Relaxed crystal structures

Ba3Ta2O8 (I41/a), relaxed in r2SCAN:
{"group": "I4_1/a", "origin": 2, "cell": {"a": 12.82, "c": 10.08}, "sites": [["Ba", "4a", 0, 0.25, 0.125], ["Ba", "4b", 0, 0.25, 0.625], ["Ba", "16f", 0.127, 0.0549, 0.4147], ["Ta", "16f", 0.0824, 0.0468, 0.8796], ["O", "16f", 0.0379, 0.4136, 0.0032], ["O", "16f", 0.0167, 0.4493, 0.7406], ["O", "16f", 0.0697, 0.3785, 0.4254], ["O", "16f", 0.1823, 0.4561, 0.2136]]}
